Relaxed crystal structures

Mn4Cu2Ga2N (P4/mmm), relaxed in r2SCAN:
{"group": "P4/mmm", "cell": {"a": 3.904, "c": 7.549}, "sites": [["Mn", "2e", 0, 0.5, 0.5], ["Mn", "2g", 0, 0, 0.229], ["Cu", "2f", 0, 0.5, 0], ["Ga", "2h", 0.5, 0.5, 0.2275], ["N", "1b", 0, 0, 0.5]]}

MnCu12Ga3 (P4/mmm), relaxed in r2SCAN:
{"group": "P4/mmm", "cell": {"a": 3.671, "c": 14.485}, "sites": [["Mn", "1a", 0, 0, 0], ["Cu", "1c", 0.5, 0.5, 0], ["Cu", "1d", 0.5, 0.5, 0.5], ["Cu", "2h", 0.5, 0.5, 0.2524], ["Cu", "4i", 0, 0.5, 0.1266], ["Cu", "4i", 0, 0.5, 0.3755], ["Ga", "1b", 0, 0, 0.5], ["Ga", "2g", 0, 0, 0.2501]]}
